Relaxed structures: Fm-3m K2SiF6(111) on Fm-3m NaCl(100)

3 cells of K2SiF6(111) on 5 of NaCl(100), with [10-1] along [001]; the film is strained by −0.7% and −4.4% in the plane and +2.1% along its normal. The learned potential PET-MAD placed the film on the substrate, for up to three pairs of terminations. DFT then relaxed up to 6 Å on each side of the interface, with the rest of the substrate held and the rest of the film rigid, and the same atoms of each slab alone.

The interface (35 Cl, 72 F, 24 K, 35 Na and 12 Si atoms), relaxed in r2SCAN+rVV10:
178
Lattice="3.9255 3.9255 0 -11.7764 7.8509 0 0 0 50.4" pbc="T T F"
Cl -1.96 1.96 7.242
Cl -5.885 5.886 7.242
Cl -1.96 5.886 7.242
Cl -9.811 9.811 7.242
Cl -5.885 9.811 7.242
Na -3.922 3.925 7.348
Na 0.003 3.925 7.348
Na -11.773 7.85 7.348
Na -7.848 7.85 7.348
Na -3.922 7.85 7.348
Na -1.952 1.968 10.056
Cl -3.923 3.925 10.087
Cl 0.002 3.925 10.087
Na -5.877 5.893 10.056
Na -1.952 5.893 10.056
Cl -11.774 7.85 10.087
Cl -7.848 7.85 10.087
Cl -3.923 7.85 10.087
Na -9.803 9.819 10.056
Na -5.877 9.819 10.056
Na 0 0 12.854
Cl -1.963 1.963 12.854
Cl 1.963 1.963 12.854
Na -3.925 3.925 12.854
Na 0 3.925 12.854
Cl -5.888 5.888 12.854
Cl -1.963 5.888 12.854
Na -7.851 7.851 12.854
Na -3.926 7.851 12.854
Cl -5.888 9.814 12.854
Cl 0 0 15.63
Na -1.963 1.963 15.63
Na 1.963 1.963 15.63
Cl -3.925 3.925 15.63
Cl 0 3.925 15.63
Na -5.888 5.888 15.63
Na -1.963 5.888 15.63
Cl -7.851 7.851 15.63
Cl -3.926 7.851 15.63
Na -5.888 9.814 15.63
Na 0 0 18.405
Cl -1.963 1.963 18.405
Cl 1.963 1.963 18.405
Na -3.925 3.925 18.405
Na 0 3.925 18.405
Cl -5.888 5.888 18.405
Cl -1.963 5.888 18.405
Na -7.851 7.851 18.405
Na -3.926 7.851 18.405
Cl -5.888 9.814 18.405
Cl -3.979 7.793 21.146
Cl 0.046 0.071 21.174
Na -1.94 2.018 21.189
Cl -3.972 3.898 21.203
Cl 0.049 3.952 21.184
Na -5.954 5.835 21.157
Na -1.988 5.84 21.194
Cl -7.845 7.849 21.217
Na -5.894 9.824 21.207
Na -9.738 9.859 21.171
Na -4.107 7.655 23.822
Na 0.164 0.21 23.896
Na 0.16 4.021 23.931
Cl -6.05 5.737 23.938
Cl -1.886 2.092 23.979
Na -4.09 3.841 24.021
Cl -2.051 5.766 23.969
Cl -5.894 9.82 23.978
Cl -9.64 9.954 23.953
Na -7.834 7.831 24.096
K -1.877 3.722 26.754
F -4.545 4.106 26.817
K -7.056 5.081 26.797
F -7.453 7.788 26.805
K -8.427 10.267 26.818
F 0.646 2.86 26.929
F -0.047 5.713 26.929
F -5.136 7.188 26.924
F -10.496 8.387 26.924
F -1.041 1.13 26.991
F -2.369 6.385 27.039
F -5.774 9.508 27.068
Si 0.32 1.518 27.903
Si -0.966 6.75 27.883
Si -6.169 8.103 27.887
F -3.512 3.212 28.8
F -6.576 6.715 28.782
F 0.001 0.191 28.925
F 1.676 1.89 28.865
F -0.63 2.491 28.918
F -5.787 3.873 28.878
F -7.215 8.992 28.886
F -1.295 5.472 28.96
F -4.895 8.4 28.98
K 1.231 4.552 29.152
K -3.978 5.875 29.154
K -9.23 7.181 29.167
K 0.338 1.542 31.392
K -0.97 6.777 31.392
K -6.204 8.085 31.392
F -2.33 1.977 31.613
F 2.197 3.615 31.608
F -0.112 4.214 31.616
F -3.037 4.924 31.608
F -5.346 5.523 31.616
F -8.271 6.232 31.608
F -3.638 7.211 31.613
F -8.872 8.52 31.613
F -6.654 10.757 31.616
Si 1.228 4.576 32.599
Si -4.006 5.885 32.599
Si -9.24 7.193 32.599
F -1.358 1.013 33.582
F 0.861 3.249 33.585
F -4.373 4.558 33.585
F 0.258 5.537 33.589
F -2.667 6.247 33.582
F -4.976 6.846 33.589
F -7.901 7.556 33.582
F -10.21 8.154 33.589
F -5.681 9.792 33.585
K -1.809 3.685 33.806
K -7.043 4.993 33.806
K -8.351 10.227 33.806
K 1.211 4.596 36.05
K -4.023 5.904 36.05
K -9.257 7.213 36.05
F -0.856 2.743 36.266
F -3.165 3.342 36.274
F -1.457 5.03 36.271
F -6.691 6.339 36.271
F -2.165 7.977 36.266
F -4.473 8.576 36.274
F -7.399 9.285 36.266
F -9.707 9.884 36.274
F -8 11.573 36.271
Si -1.825 3.704 37.257
Si -7.059 5.012 37.257
Si -8.368 10.246 37.257
F -2.192 2.377 38.243
F 2.439 3.356 38.247
F -0.486 4.066 38.24
F -2.795 4.665 38.247
F -5.72 5.375 38.24
F -8.029 5.973 38.247
F -3.501 7.611 38.243
F -8.735 8.919 38.243
F -7.028 10.609 38.24
K 0.372 1.504 38.464
K -0.937 6.738 38.464
K -6.171 8.046 38.464
K -1.837 3.709 40.712
K -7.071 5.017 40.712
K -8.379 10.251 40.712
F -0.97 1.149 40.999
F 0.724 2.838 40.999
F -4.51 4.147 40.999
F 0.024 5.768 40.989
F -2.278 6.383 40.999
F -5.21 7.077 40.989
F -7.512 7.691 40.999
F -10.443 8.385 40.989
F -5.819 9.381 40.999
Si 0.367 1.504 41.989
Si -0.941 6.738 41.989
Si -6.175 8.046 41.989
F 0.008 0.159 42.948
F 1.714 1.86 42.946
F -3.52 3.169 42.946
F -1.3 5.393 42.948
F -6.534 6.701 42.948
F -4.829 8.403 42.946
F -0.606 2.479 42.956
F -1.915 7.713 42.956
F -7.149 9.021 42.956
K 1.264 4.531 43.14
K -3.97 5.84 43.14
K -9.204 7.148 43.14

The strained slab of Fm-3m K2SiF6(111) alone (72 F, 24 K and 12 Si atoms), relaxed in r2SCAN+rVV10:
108
Lattice="3.9255 3.9255 0 -11.7764 7.8509 0 0 0 30.24" pbc="T T F"
K -1.862 3.736 6.937
K -7.096 5.044 6.937
K -8.404 10.278 6.937
F -1.002 1.171 7.119
F 0.703 2.877 7.119
F -4.531 4.185 7.119
F 0.012 5.787 7.112
F -2.311 6.405 7.12
F -5.221 7.096 7.112
F -7.545 7.713 7.12
F -10.455 8.405 7.112
F -5.84 9.419 7.119
Si 0.345 1.53 8.074
Si -0.964 6.763 8.074
Si -6.198 8.072 8.075
F -0.011 0.194 9.068
F 1.681 1.886 9.068
F -0.625 2.499 9.075
F -3.553 3.195 9.067
F -1.32 5.428 9.068
F -6.554 6.736 9.068
F -1.933 7.733 9.075
F -4.862 8.429 9.068
F -7.167 9.042 9.075
K 1.243 4.557 9.341
K -3.991 5.865 9.341
K -9.225 7.174 9.341
K 0.346 1.53 11.586
K -0.962 6.764 11.586
K -6.196 8.072 11.586
F -2.322 1.965 11.807
F 2.205 3.603 11.802
F -0.104 4.202 11.81
F -3.029 4.911 11.802
F -5.338 5.51 11.81
F -8.263 6.22 11.802
F -3.63 7.199 11.807
F -8.864 8.507 11.807
F -6.646 10.744 11.81
Si 1.236 4.564 12.793
Si -3.998 5.872 12.793
Si -9.232 7.181 12.793
F -1.351 1.001 13.776
F 0.869 3.236 13.779
F -4.365 4.545 13.779
F 0.266 5.525 13.783
F -2.659 6.235 13.776
F -4.968 6.833 13.783
F -7.893 7.543 13.776
F -10.202 8.142 13.783
F -5.674 9.779 13.779
K -1.801 3.672 14
K -7.035 4.981 14
K -8.344 10.215 14
K 1.219 4.583 16.244
K -4.015 5.891 16.244
K -9.249 7.2 16.244
F -0.849 2.73 16.46
F -3.157 3.329 16.468
F -1.45 5.018 16.465
F -6.683 6.326 16.465
F -2.157 7.964 16.46
F -4.466 8.563 16.468
F -7.391 9.273 16.46
F -9.7 9.872 16.468
F -7.992 11.56 16.465
Si -1.818 3.691 17.451
Si -7.051 5 17.451
Si -8.36 10.234 17.451
F -2.184 2.364 18.437
F 2.447 3.344 18.441
F -0.478 4.054 18.434
F -2.787 4.652 18.441
F -5.712 5.362 18.434
F -8.021 5.961 18.441
F -3.493 7.598 18.437
F -8.727 8.907 18.437
F -7.021 10.596 18.434
K 0.38 1.491 18.658
K -0.929 6.725 18.658
K -6.163 8.034 18.658
K -1.829 3.696 20.906
K -7.063 5.004 20.906
K -8.371 10.238 20.906
F -0.962 1.136 21.193
F 0.732 2.826 21.193
F -4.502 4.134 21.193
F 0.032 5.756 21.183
F -2.27 6.37 21.193
F -5.202 7.064 21.183
F -7.504 7.679 21.193
F -10.436 8.373 21.183
F -5.811 9.368 21.193
Si 0.375 1.491 22.183
Si -0.933 6.725 22.183
Si -6.167 8.034 22.183
F 0.016 0.146 23.142
F 1.721 1.848 23.14
F -0.599 2.466 23.15
F -3.513 3.156 23.14
F -1.292 5.38 23.142
F -6.526 6.688 23.142
F -1.907 7.7 23.15
F -4.821 8.39 23.14
F -7.141 9.009 23.15
K 1.272 4.519 23.334
K -3.962 5.827 23.334
K -9.196 7.136 23.334
